Relaxed structures from a DFT study of Au on Cu's site at the 1/2⟨110⟩ edge dislocation in Cu (Fm-3m)

They can include metastable forms and reference structures, such as a clean host or a free molecule. Learned potentials proposed many of the starting structures, and made any amorphous part.

The defect in the dipole's cell (AuCu743), relaxed in PBEsol with the first 506 atoms held:
744
Lattice="39.2928 0 0 0.0652 24.6673 2.1821 0 0 8.7284" pbc="T T T"
Cu 5.089 1.185 0.643
Cu 7.713 1.241 0.63
Cu 12.999 1.242 0.629
Cu 15.63 1.194 0.639
Cu 10.354 1.254 0.627
Cu 18.799 7.198 0.646
Cu 23.487 0.863 0.704
Cu 20.872 0.974 0.684
Cu 18.251 1.096 0.66
Cu 4.413 7.314 0.707
Cu 16.393 7.328 0.745
Cu 6.801 7.376 0.841
Cu 14.007 7.36 0.882
Cu 9.194 7.347 0.952
Cu 11.606 7.337 0.968
Cu 11.69 3.262 1.247
Cu 1.09 3.043 1.344
Cu 19.637 3.057 1.338
Cu 3.714 3.163 1.313
Cu 6.355 3.248 1.277
Cu 14.358 3.248 1.267
Cu 17.007 3.177 1.303
Cu 9.016 3.266 1.251
Cu 25.071 9.005 1.345
Cu 27.552 8.967 1.328
Cu 30.038 8.955 1.322
Cu 32.524 8.962 1.328
Cu 35.009 8.998 1.342
Cu 27.433 2.8 1.384
Cu 22.25 2.94 1.364
Cu 24.846 2.852 1.379
Cu 22.6 9.085 1.366
Cu 37.483 9.075 1.36
Cu 0.648 9.191 1.385
Cu 20.147 9.207 1.397
Cu 3.089 9.328 1.43
Cu 17.708 9.346 1.448
Cu 22.742 15.31 1.433
Cu 5.526 9.432 1.498
Cu 15.269 9.433 1.52
Cu 20.303 15.45 1.482
Cu 5.437 15.64 1.531
Cu 15.375 15.643 1.532
Cu 17.848 15.568 1.511
Cu 7.921 15.679 1.546
Cu 12.893 15.679 1.548
Cu 10.399 9.442 1.607
Cu 12.832 9.444 1.587
Cu 7.966 9.455 1.571
Cu 10.407 15.689 1.554
Cu 10.356 5.27 1.825
Cu 13.034 5.269 1.841
Cu 4.961 5.233 1.935
Cu 15.742 5.24 1.909
Cu 7.671 5.276 1.856
Cu 21.044 5.02 2.031
Cu 38.989 5.01 2.039
Cu 2.3 5.124 2.001
Cu 18.425 5.138 1.986
Cu 28.745 4.833 2.072
Cu 31.298 4.831 2.073
Cu 23.625 4.925 2.056
Cu 26.189 4.862 2.068
Cu 33.853 4.858 2.071
Cu 36.414 4.918 2.061
Cu 23.883 11.112 2.106
Cu 26.346 11.054 2.075
Cu 21.429 11.22 2.137
Cu 24.061 17.325 2.143
Cu 1.818 11.341 2.164
Cu 18.982 11.357 2.171
Cu 4.266 11.46 2.203
Cu 6.72 11.522 2.248
Cu 16.533 11.468 2.212
Cu 21.652 17.459 2.234
Cu 24.803 23.457 2.235
Cu 22.181 23.559 2.213
Cu 19.561 23.681 2.189
Cu 3.9 23.779 2.171
Cu 16.947 23.789 2.17
Cu 6.506 23.856 2.16
Cu 9.114 23.892 2.158
Cu 11.727 23.894 2.159
Cu 14.338 23.862 2.16
Cu 9.175 11.532 2.286
Cu 11.625 11.528 2.291
Cu 14.078 11.518 2.26
Cu 19.193 17.585 2.266
Cu 6.636 17.729 2.274
Cu 14.188 17.732 2.275
Cu 16.699 17.677 2.273
Cu 9.154 17.755 2.276
Cu 11.671 17.755 2.277
Cu 3.779 1.138 2.835
Cu 6.399 1.22 2.817
Cu 14.316 1.224 2.814
Cu 16.941 1.15 2.831
Cu 9.031 1.251 2.81
Cu 11.678 1.251 2.809
Cu 24.998 6.94 2.784
Cu 27.512 6.899 2.781
Cu 30.03 6.886 2.78
Cu 32.547 6.896 2.782
Cu 35.064 6.934 2.784
Cu 22.495 7.017 2.787
Cu 37.572 7.008 2.784
Cu 0.765 7.115 2.794
Cu 20.02 7.13 2.805
Cu 3.209 7.248 2.841
Cu 25.143 13.148 2.826
Cu 24.791 0.82 2.893
Cu 22.18 0.915 2.877
Cu 19.562 1.036 2.854
Cu 17.591 7.269 2.869
Cu 22.69 13.235 2.871
Cu 20.244 13.369 2.907
Cu 3.01 13.484 2.937
Cu 17.794 13.494 2.938
Cu 5.608 7.36 2.953
Cu 15.2 7.36 2.996
Cu 5.47 13.57 2.965
Cu 7.936 13.607 2.993
Cu 10.403 13.612 3.007
Cu 12.869 13.604 2.997
Cu 15.334 13.572 2.97
Cu 20.692 19.578 3.042
Cu 18.099 19.684 3.009
Cu 5.306 19.753 2.991
Cu 7.864 19.8 2.985
Cu 10.417 19.815 2.985
Cu 12.971 19.803 2.987
Cu 15.529 19.76 2.993
Cu 12.81 7.347 3.118
Cu 7.995 7.365 3.088
Cu 23.334 19.458 3.099
Cu 10.399 7.336 3.155
Cu 7.683 3.263 3.444
Cu 10.353 3.264 3.428
Cu 13.026 3.259 3.437
Cu 20.946 2.996 3.534
Cu 2.4 3.104 3.512
Cu 18.324 3.12 3.504
Cu 5.032 3.214 3.477
Cu 15.685 3.222 3.467
Cu 23.833 9.04 3.537
Cu 26.311 8.982 3.518
Cu 28.795 8.958 3.506
Cu 31.281 8.956 3.506
Cu 33.767 8.975 3.517
Cu 36.248 9.031 3.533
Cu 26.14 2.821 3.565
Cu 23.549 2.892 3.555
Cu 21.371 9.142 3.562
Cu 38.715 9.129 3.553
Cu 1.87 9.259 3.587
Cu 18.926 9.278 3.602
Cu 4.307 9.389 3.643
Cu 23.96 15.253 3.582
Cu 21.523 15.38 3.643
Cu 14.05 9.445 3.74
Cu 16.489 9.4 3.664
Cu 6.747 9.452 3.719
Cu 19.077 15.513 3.68
Cu 4.199 15.605 3.705
Cu 16.613 15.611 3.704
Cu 6.678 15.664 3.721
Cu 9.164 15.687 3.733
Cu 11.65 15.686 3.735
Cu 14.135 15.665 3.723
Cu 22.108 21.536 3.732
Cu 19.487 21.659 3.703
Cu 6.545 21.821 3.673
Cu 14.296 21.827 3.674
Cu 16.885 21.76 3.683
Cu 9.128 21.856 3.671
Cu 11.711 21.858 3.672
Cu 9.183 9.448 3.778
Cu 11.615 9.441 3.786
Cu 9.018 5.274 4.016
Cu 11.693 5.269 4.009
Cu 17.093 5.196 4.133
Cu 6.315 5.265 4.074
Cu 14.385 5.262 4.051
Cu 24.909 4.889 4.246
Cu 35.132 4.884 4.25
Cu 22.338 4.968 4.228
Cu 37.699 4.961 4.234
Cu 0.993 5.065 4.204
Cu 19.741 5.077 4.194
Cu 3.622 5.183 4.154
Cu 27.579 11.041 4.244
Cu 27.468 4.844 4.253
Cu 30.021 4.828 4.255
Cu 32.575 4.841 4.255
Cu 25.114 11.077 4.273
Cu 22.654 11.16 4.304
Cu 20.205 11.288 4.336
Cu 5.203 23.822 4.347
Cu 15.642 23.831 4.346
Cu 7.809 23.879 4.34
Cu 10.42 23.897 4.341
Cu 13.033 23.882 4.341
Cu 3.041 11.406 4.365
Cu 17.758 11.419 4.373
Cu 5.492 11.499 4.407
Cu 15.305 11.501 4.418
Cu 22.862 17.388 4.38
Cu 20.428 17.526 4.438
Cu 23.492 23.503 4.407
Cu 20.87 23.62 4.383
Cu 18.253 23.739 4.361
Cu 7.948 11.531 4.452
Cu 10.4 11.53 4.475
Cu 12.851 11.526 4.461
Cu 17.949 17.636 4.453
Cu 5.379 17.704 4.455
Cu 7.895 17.745 4.457
Cu 12.93 17.747 4.459
Cu 15.445 17.709 4.456
Cu 10.413 17.758 4.459
Cu 20.872 0.974 5.048
Cu 18.251 1.096 5.024
Cu 5.089 1.185 5.007
Cu 7.713 1.241 4.994
Cu 12.999 1.242 4.993
Cu 15.63 1.194 5.003
Cu 10.354 1.254 4.991
Cu 26.254 6.915 4.964
Cu 28.771 6.889 4.962
Cu 31.288 6.888 4.963
Cu 33.806 6.911 4.966
Cu 23.744 6.974 4.967
Cu 36.32 6.966 4.966
Cu 21.253 7.069 4.975
Cu 38.819 7.058 4.969
Cu 1.993 7.179 4.992
Cu 18.799 7.198 5.011
Cu 23.916 13.183 5.031
Cu 23.487 0.863 5.068
Cu 4.413 7.314 5.071
Cu 16.393 7.328 5.109
Cu 21.467 13.3 5.072
Cu 19.02 13.436 5.105
Cu 4.239 13.533 5.133
Cu 16.565 13.54 5.136
Cu 6.801 7.376 5.206
Cu 14.007 7.36 5.246
Cu 6.703 13.594 5.162
Cu 9.17 13.612 5.185
Cu 11.636 13.61 5.187
Cu 14.101 13.593 5.167
Cu 22.005 19.517 5.248
Cu 19.391 19.634 5.205
Cu 16.812 19.727 5.182
Cu 6.586 19.781 5.169
Cu 9.141 19.811 5.166
Cu 11.694 19.812 5.167
Cu 14.249 19.785 5.171
Cu 9.194 7.347 5.316
Cu 11.606 7.337 5.332
Cu 6.355 3.248 5.641
Cu 14.358 3.248 5.632
Cu 9.016 3.266 5.615
Cu 11.69 3.262 5.612
Cu 27.433 2.8 5.749
Cu 22.25 2.94 5.728
Cu 24.846 2.852 5.743
Cu 1.09 3.043 5.708
Cu 19.637 3.057 5.702
Cu 3.714 3.163 5.677
Cu 17.007 3.177 5.668
Cu 25.071 9.005 5.709
Cu 27.552 8.967 5.693
Cu 30.038 8.955 5.686
Cu 32.524 8.962 5.692
Cu 35.009 8.998 5.707
Cu 22.6 9.085 5.73
Cu 37.483 9.075 5.724
Cu 0.648 9.191 5.75
Cu 20.147 9.207 5.761
Cu 3.089 9.328 5.794
Cu 17.708 9.346 5.812
Cu 22.742 15.31 5.798
Cu 20.303 15.45 5.846
Cu 5.526 9.432 5.862
Cu 15.269 9.433 5.884
Cu 7.966 9.455 5.936
Cu 5.437 15.64 5.896
Cu 15.375 15.643 5.896
Cu 17.848 15.568 5.875
Cu 7.921 15.679 5.91
Cu 10.407 15.689 5.918
Cu 12.893 15.679 5.912
Cu 23.424 21.477 5.933
Cu 20.795 21.598 5.898
Cu 18.184 21.713 5.874
Cu 5.251 21.791 5.859
Cu 7.837 21.843 5.854
Cu 13.003 21.847 5.855
Cu 15.589 21.798 5.86
Cu 10.42 21.861 5.854
Cu 10.399 9.442 5.971
Cu 12.832 9.444 5.951
Cu 7.671 5.276 6.22
Cu 10.356 5.27 6.189
Cu 13.034 5.268 6.205
Cu 18.425 5.138 6.35
Cu 4.961 5.233 6.299
Cu 15.742 5.24 6.273
Cu 28.745 4.833 6.436
Cu 31.298 4.831 6.437
Cu 23.625 4.925 6.421
Cu 26.189 4.862 6.432
Cu 33.853 4.858 6.435
Cu 36.414 4.918 6.425
Cu 21.044 5.02 6.395
Cu 38.989 5.01 6.403
Cu 2.3 5.124 6.365
Cu 26.346 11.054 6.439
Cu 23.883 11.112 6.471
Cu 21.429 11.22 6.501
Cu 1.818 11.341 6.528
Cu 18.982 11.357 6.535
Cu 24.061 17.325 6.507
Cu 3.9 23.779 6.536
Cu 16.947 23.789 6.534
Cu 6.506 23.856 6.524
Cu 9.114 23.892 6.523
Cu 11.727 23.894 6.523
Cu 14.338 23.862 6.525
Cu 4.266 11.46 6.567
Cu 6.72 11.522 6.612
Cu 9.175 11.532 6.65
Cu 14.078 11.518 6.624
Cu 16.533 11.468 6.577
Cu 21.652 17.459 6.599
Cu 19.193 17.585 6.631
Cu 6.636 17.729 6.638
Cu 14.188 17.732 6.639
Cu 16.699 17.677 6.637
Cu 9.154 17.755 6.641
Cu 11.671 17.755 6.642
Cu 24.803 23.457 6.599
Cu 22.181 23.559 6.577
Cu 19.561 23.681 6.553
Cu 11.625 11.528 6.655
Cu 24.998 6.94 7.148
Cu 27.512 6.899 7.145
Cu 30.03 6.886 7.144
Cu 32.547 6.896 7.146
Cu 35.064 6.934 7.148
Cu 37.572 7.008 7.148
Cu 22.18 0.915 7.241
Cu 19.562 1.036 7.218
Cu 3.779 1.138 7.199
Cu 6.399 1.22 7.181
Cu 14.316 1.224 7.178
Cu 16.941 1.15 7.195
Cu 9.031 1.251 7.173
Cu 11.678 1.251 7.173
Cu 22.495 7.017 7.151
Cu 0.765 7.115 7.157
Cu 20.02 7.13 7.168
Cu 3.209 7.248 7.204
Cu 17.591 7.269 7.233
Cu 25.143 13.148 7.19
Cu 22.69 13.235 7.235
Cu 24.791 0.82 7.256
Cu 5.608 7.36 7.316
Cu 20.244 13.369 7.271
Cu 3.01 13.484 7.302
Cu 17.794 13.494 7.303
Cu 5.47 13.57 7.33
Cu 15.334 13.572 7.334
Cu 7.864 19.8 7.349
Cu 10.417 19.815 7.349
Cu 15.2 7.36 7.36
Cu 7.936 13.607 7.357
Cu 10.403 13.612 7.371
Cu 12.869 13.604 7.362
Cu 20.692 19.578 7.406
Cu 18.099 19.684 7.374
Cu 5.306 19.753 7.355
Cu 12.971 19.803 7.351
Cu 15.529 19.76 7.357
Cu 10.399 7.336 7.519
Cu 12.809 7.347 7.482
Cu 7.995 7.365 7.452
Cu 23.334 19.458 7.463
Cu 5.032 3.214 7.841
Cu 15.685 3.222 7.83
Cu 7.683 3.263 7.808
Cu 10.353 3.264 7.792
Cu 13.026 3.259 7.801
Cu 26.14 2.821 7.929
Cu 23.549 2.892 7.919
Cu 20.946 2.996 7.898
Cu 2.4 3.104 7.875
Cu 18.324 3.12 7.868
Cu 23.833 9.04 7.901
Cu 26.311 8.982 7.882
Cu 28.795 8.958 7.869
Cu 31.281 8.956 7.869
Cu 33.767 8.975 7.881
Cu 36.248 9.031 7.896
Cu 21.371 9.142 7.926
Cu 38.715 9.129 7.917
Cu 23.96 15.253 7.947
Cu 1.87 9.259 7.951
Cu 18.926 9.278 7.965
Cu 4.307 9.389 8.007
Cu 16.489 9.4 8.028
Cu 21.523 15.379 8.007
Cu 19.077 15.513 8.045
Cu 6.545 21.821 8.037
Cu 14.296 21.827 8.038
Cu 16.885 21.76 8.048
Cu 9.128 21.856 8.036
Cu 11.711 21.858 8.036
Cu 9.183 9.448 8.142
Cu 14.05 9.445 8.104
Cu 6.747 9.452 8.083
Cu 4.199 15.605 8.07
Cu 16.613 15.611 8.069
Cu 6.678 15.664 8.086
Cu 9.164 15.687 8.098
Cu 11.65 15.686 8.099
Cu 14.135 15.665 8.088
Cu 22.108 21.536 8.097
Cu 19.487 21.659 8.067
Cu 11.615 9.441 8.15
Cu 6.315 5.265 8.438
Cu 9.018 5.274 8.38
Cu 11.693 5.269 8.373
Cu 14.385 5.262 8.414
Cu 3.622 5.183 8.518
Cu 17.093 5.196 8.497
Cu 27.468 4.844 8.616
Cu 30.021 4.828 8.618
Cu 32.575 4.841 8.619
Cu 24.909 4.889 8.609
Cu 35.132 4.884 8.613
Cu 22.338 4.968 8.592
Cu 37.699 4.961 8.597
Cu 0.993 5.065 8.568
Cu 19.741 5.077 8.558
Cu 27.579 11.041 8.608
Cu 25.114 11.077 8.637
Cu 22.654 11.16 8.668
Cu 20.205 11.288 8.699
Cu 3.041 11.406 8.729
Cu 17.758 11.419 8.737
Cu 22.862 17.388 8.744
Cu 20.87 23.62 8.748
Cu 18.253 23.739 8.725
Cu 5.203 23.822 8.711
Cu 15.642 23.831 8.711
Cu 7.809 23.879 8.705
Cu 10.42 23.897 8.706
Cu 13.033 23.882 8.706
Cu 5.492 11.499 8.771
Cu 7.948 11.531 8.816
Cu 10.4 11.53 8.839
Cu 12.851 11.526 8.825
Cu 15.305 11.501 8.782
Cu 20.428 17.526 8.803
Cu 17.949 17.636 8.818
Cu 5.379 17.704 8.82
Cu 7.895 17.745 8.822
Cu 12.93 17.747 8.823
Cu 15.445 17.709 8.821
Cu 10.413 17.758 8.824
Cu 23.492 23.503 8.771
Cu 26.254 6.915 9.328
Cu 28.771 6.889 9.326
Cu 31.288 6.888 9.327
Cu 33.806 6.911 9.329
Cu 23.744 6.974 9.331
Cu 36.32 6.966 9.33
Cu 21.253 7.069 9.338
Cu 38.819 7.058 9.332
Cu 1.993 7.179 9.356
Cu 23.916 13.183 9.396
Cu 21.467 13.3 9.436
Cu 19.02 13.436 9.47
Cu 4.239 13.533 9.498
Cu 16.565 13.54 9.501
Cu 6.703 13.594 9.527
Cu 9.17 13.612 9.549
Cu 14.101 13.593 9.532
Cu 16.812 19.727 9.546
Cu 6.586 19.781 9.534
Cu 9.141 19.811 9.531
Cu 11.694 19.812 9.532
Cu 14.249 19.785 9.536
Cu 11.636 13.61 9.552
Cu 22.005 19.517 9.613
Cu 19.391 19.634 9.57
Cu 18.184 21.713 10.239
Cu 5.251 21.791 10.224
Cu 7.837 21.843 10.218
Cu 13.003 21.847 10.22
Cu 15.589 21.798 10.224
Cu 10.42 21.861 10.219
Cu 23.424 21.477 10.297
Cu 20.795 21.598 10.263
Cu 26.094 0.788 0.714
Cu 28.706 0.752 0.714
Cu 31.317 0.755 0.713
Cu 33.927 0.788 0.71
Cu 36.536 0.864 0.701
Cu 39.147 0.966 0.685
Cu 2.471 1.084 0.664
Cu 30.015 2.785 1.384
Cu 32.598 2.8 1.384
Cu 35.184 2.849 1.379
Cu 37.777 2.934 1.365
Cu 25.179 15.215 1.362
Cu 34.926 15.183 1.373
Cu 37.361 15.305 1.444
Cu 0.508 15.442 1.487
Cu 2.964 15.559 1.514
Cu 28.839 17.304 1.914
Cu 31.246 17.295 1.916
Cu 33.627 17.178 2.001
Cu 26.445 17.281 2.008
Cu 28.811 11.034 2.053
Cu 31.275 11.027 2.054
Cu 33.744 11.04 2.076
Cu 36.211 11.097 2.104
Cu 38.666 11.207 2.131
Cu 36.029 17.318 2.167
Cu 38.454 17.455 2.245
Cu 27.428 23.406 2.247
Cu 30.073 23.392 2.243
Cu 32.714 23.408 2.237
Cu 35.349 23.465 2.224
Cu 37.969 23.558 2.208
Cu 1.292 23.673 2.191
Cu 1.628 17.575 2.268
Cu 4.125 17.669 2.272
Cu 27.597 13.118 2.782
Cu 30.047 13.113 2.764
Cu 32.497 13.098 2.786
Cu 34.957 13.124 2.831
Cu 27.397 0.768 2.898
Cu 30.006 0.755 2.899
Cu 32.623 0.767 2.894
Cu 35.231 0.821 2.888
Cu 37.845 0.915 2.878
Cu 1.164 1.026 2.858
Cu 37.411 13.221 2.871
Cu 0.562 13.358 2.907
Cu 0.167 19.57 3.033
Cu 2.745 19.674 3.006
Cu 36.87 19.459 3.07
Cu 26.032 19.384 3.18
Cu 28.72 19.375 3.227
Cu 31.356 19.374 3.229
Au 34.113 19.372 3.171
Cu 39.079 2.988 3.538
Cu 26.399 15.199 3.506
Cu 28.833 15.201 3.456
Cu 31.265 15.195 3.457
Cu 33.699 15.159 3.519
Cu 28.723 2.79 3.567
Cu 31.307 2.788 3.567
Cu 33.891 2.819 3.565
Cu 36.479 2.887 3.556
Cu 36.148 15.227 3.592
Cu 38.581 15.373 3.649
Cu 1.734 15.504 3.684
Cu 38.056 21.541 3.727
Cu 1.367 21.652 3.703
Cu 3.96 21.752 3.684
Cu 24.742 21.43 3.77
Cu 27.393 21.388 3.801
Cu 30.053 21.391 3.81
Cu 32.688 21.43 3.812
Cu 35.455 21.478 3.772
Cu 27.641 17.292 4.132
Cu 30.048 17.306 4.085
Cu 32.456 17.271 4.148
Cu 30.044 11.031 4.232
Cu 32.51 11.031 4.246
Cu 34.978 11.062 4.273
Cu 37.44 11.147 4.299
Cu 0.596 11.274 4.329
Cu 34.859 17.201 4.314
Cu 25.254 17.288 4.258
Cu 37.246 17.386 4.397
Cu 0.393 17.518 4.443
Cu 26.112 23.427 4.425
Cu 28.742 23.401 4.431
Cu 31.379 23.411 4.431
Cu 34.033 23.43 4.414
Cu 36.671 23.517 4.405
Cu 39.283 23.617 4.384
Cu 2.599 23.729 4.363
Cu 2.874 17.626 4.453
Cu 28.822 13.115 4.95
Cu 2.472 1.084 5.029
Cu 26.37 13.127 4.984
Cu 31.273 13.111 4.952
Cu 33.727 13.108 4.992
Cu 36.184 13.165 5.035
Cu 31.32 0.748 5.076
Cu 26.093 0.789 5.08
Cu 28.702 0.755 5.081
Cu 33.928 0.782 5.072
Cu 36.533 0.857 5.063
Cu 39.148 0.967 5.05
Cu 38.632 13.29 5.072
Cu 1.785 13.424 5.105
Cu 38.16 19.513 5.236
Cu 1.46 19.624 5.2
Cu 4.028 19.718 5.179
Cu 24.677 19.411 5.321
Cu 35.529 19.392 5.344
Cu 27.379 19.375 5.392
Cu 30.043 19.375 5.418
Cu 32.689 19.368 5.436
Cu 30.048 15.2 5.631
Cu 30.017 2.782 5.748
Cu 32.599 2.797 5.747
Cu 35.183 2.847 5.742
Cu 37.776 2.932 5.729
Cu 25.179 15.215 5.726
Cu 27.616 15.197 5.657
Cu 32.483 15.186 5.666
Cu 34.924 15.183 5.75
Cu 37.361 15.302 5.806
Cu 0.508 15.441 5.851
Cu 2.964 15.559 5.878
Cu 34.079 21.383 5.945
Cu 36.743 21.48 5.928
Cu 0.065 21.595 5.897
Cu 2.664 21.705 5.875
Cu 26.065 21.4 5.969
Cu 28.722 21.387 5.993
Cu 31.381 21.39 5.993
Cu 28.841 17.302 6.278
Cu 31.251 17.295 6.282
Cu 28.81 11.033 6.417
Cu 31.277 11.03 6.418
Cu 33.744 11.042 6.441
Cu 26.445 17.28 6.371
Cu 33.65 17.262 6.396
Cu 36.21 11.099 6.469
Cu 38.665 11.208 6.495
Cu 36.044 17.305 6.541
Cu 38.459 17.454 6.609
Cu 1.63 17.575 6.633
Cu 4.125 17.669 6.636
Cu 27.425 23.409 6.612
Cu 30.063 23.398 6.615
Cu 32.718 23.397 6.595
Cu 35.346 23.451 6.582
Cu 37.973 23.558 6.576
Cu 1.294 23.674 6.556
Cu 27.596 13.118 7.145
Cu 30.045 13.11 7.127
Cu 32.499 13.108 7.15
Cu 37.838 0.908 7.239
Cu 1.162 1.025 7.222
Cu 34.957 13.13 7.198
Cu 37.409 13.225 7.236
Cu 30.014 0.746 7.259
Cu 27.399 0.766 7.263
Cu 32.624 0.763 7.257
Cu 35.23 0.818 7.251
Cu 0.561 13.358 7.271
Cu 36.846 19.451 7.444
Cu 0.168 19.57 7.396
Cu 2.745 19.674 7.37
Cu 26.031 19.384 7.544
Cu 34.12 19.374 7.528
Cu 28.716 19.374 7.592
Cu 31.377 19.367 7.592
Cu 28.831 15.199 7.819
Cu 31.26 15.187 7.82
Cu 28.725 2.787 7.93
Cu 31.307 2.787 7.93
Cu 33.89 2.819 7.928
Cu 36.479 2.887 7.919
Cu 39.077 2.986 7.901
Cu 26.398 15.199 7.871
Cu 33.701 15.18 7.885
Cu 36.144 15.238 7.962
Cu 38.579 15.374 8.014
Cu 1.734 15.504 8.048
Cu 3.959 21.752 8.048
Cu 24.742 21.43 8.134
Cu 32.741 21.375 8.136
Cu 35.411 21.425 8.104
Cu 38.048 21.535 8.091
Cu 1.365 21.651 8.067
Cu 27.393 21.388 8.166
Cu 30.059 21.383 8.176
Cu 30.043 17.303 8.449
Cu 27.639 17.292 8.496
Cu 32.446 17.262 8.499
Cu 30.042 11.028 8.596
Cu 32.51 11.03 8.609
Cu 34.979 11.062 8.637
Cu 25.253 17.287 8.623
Cu 34.839 17.272 8.645
Cu 37.44 11.148 8.663
Cu 0.596 11.274 8.693
Cu 39.278 23.614 8.748
Cu 2.598 23.729 8.728
Cu 37.24 17.385 8.765
Cu 0.391 17.518 8.807
Cu 2.874 17.626 8.818
Cu 26.112 23.427 8.79
Cu 28.747 23.397 8.795
Cu 31.4 23.389 8.785
Cu 34.033 23.423 8.77
Cu 36.655 23.5 8.76
Cu 26.369 13.127 9.348
Cu 28.821 13.114 9.314
Cu 31.268 13.1 9.314
Cu 33.727 13.105 9.353
Cu 36.186 13.166 9.399
Cu 38.632 13.291 9.436
Cu 1.785 13.424 9.469
Cu 4.028 19.717 9.543
Cu 35.539 19.408 9.617
Cu 38.163 19.513 9.594
Cu 1.46 19.624 9.564
Cu 24.677 19.411 9.685
Cu 32.716 19.356 9.7
Cu 27.38 19.375 9.757
Cu 30.051 19.373 9.776
Cu 27.615 15.197 10.022
Cu 30.044 15.198 9.995
Cu 32.47 15.158 10.022
Cu 2.663 21.704 10.239
Cu 26.066 21.4 10.334
Cu 31.404 21.379 10.342
Cu 34.08 21.422 10.279
Cu 36.735 21.483 10.281
Cu 0.063 21.594 10.26
Cu 28.727 21.384 10.355
